Relaxed structures: In0.25Ga0.75As0.75Sb0.25/GaAs0.25Sb0.75 on InP(001)

Each layer is strained to the substrate's lattice, and an alloy is one quasirandom cell.

A superlattice of the two layers (As23Ga44In4Sb25), relaxed in r2SCAN:
96
Lattice="8.3226 0 0 0 8.3226 0 0 0 35.8702" pbc="T T T"
Ga 8.224 0.065 0.694
Ga 0.02 4.099 0.679
Ga 4.115 4.178 0.718
Ga 4.265 8.297 0.661
As 6.226 4.164 2.036
As 2.073 4.162 2.132
Sb 2.122 8.309 2.133
As 6.203 8.318 2.14
Ga 6.147 2.126 3.453
Ga 6.179 6.19 3.497
Ga 2.181 2.171 3.572
Ga 2.149 6.14 3.62
Sb 8.289 2.054 4.957
As 4.199 2.2 4.96
As 4.199 6.097 5.006
Sb 8.285 6.28 5.069
In 4.239 0.013 6.424
Ga 4.195 4.111 6.536
Ga 8.207 0.057 6.604
In 0.005 4.115 6.755
Sb 2.017 0.077 8.085
As 6.276 0.1 8.09
As 2.237 4.06 8.108
As 6.109 4.062 8.096
Ga 6.221 2.1 9.561
In 6.23 6.228 9.553
Ga 2.111 2.155 9.66
In 2.099 6.148 9.678
As 4.202 2.095 11.014
As 8.289 2.134 11.007
As 4.21 6.225 11.183
As 8.28 6.195 11.181
Ga 4.243 0.039 12.395
Ga 8.228 0.037 12.413
Ga 4.204 4.122 12.481
Ga 8.281 4.125 12.543
As 2.122 4.137 13.849
Sb 2.099 0.021 13.863
As 6.207 0.024 13.859
As 6.203 4.136 13.942
Ga 6.152 2.051 15.301
Ga 2.173 2.181 15.329
Ga 2.188 6.139 15.292
Ga 6.142 6.268 15.269
Sb 0.009 6.247 16.744
Sb 0.005 2.083 16.787
As 4.157 2.077 16.771
As 4.158 6.25 16.773
Ga 4.179 4.153 18.141
Ga 4.078 0.021 18.208
Ga 8.29 4.182 18.295
Ga 0.111 8.311 18.338
As 2.112 0.019 19.764
Sb 6.234 0.008 19.761
Sb 2.103 4.167 19.754
Sb 6.206 4.154 19.809
Ga 2.108 6.346 21.223
Ga 2.026 2.007 21.269
Ga 6.213 6.257 21.328
Ga 6.321 2.066 21.371
As 0.03 2.062 22.773
Sb 4.15 2.062 22.825
Sb 0.023 6.26 22.82
Sb 4.135 6.266 22.883
Ga 0.005 0.119 24.3
Ga 0.018 4.042 24.277
Ga 4.161 0.034 24.43
Ga 4.147 4.134 24.396
Sb 2.053 0.061 25.932
Sb 6.273 0.061 25.932
Sb 2.054 4.1 25.93
Sb 6.269 4.109 25.928
Ga 2.063 6.243 27.396
Ga 6.262 6.258 27.427
Ga 2.077 2.077 27.597
Ga 6.243 2.07 27.613
As 0.016 2.058 28.984
As 4.141 2.061 28.989
Sb 0.02 6.264 28.986
Sb 4.142 6.26 28.983
Ga 4.145 4.045 30.431
Ga 0.014 4.058 30.389
Ga 0.075 0.103 30.494
Ga 4.067 0.116 30.52
As 2.049 0.081 31.986
Sb 6.253 0.065 32.007
Sb 2.051 4.118 31.999
Sb 6.268 4.09 31.951
Ga 6.251 6.214 33.44
Ga 2.06 6.363 33.387
Ga 1.972 1.998 33.57
Ga 6.353 2.104 33.639
Sb 4.153 2.082 35.044
Sb 4.15 6.236 34.963
Sb 0 6.259 35.015
As 0.006 2.067 35.107
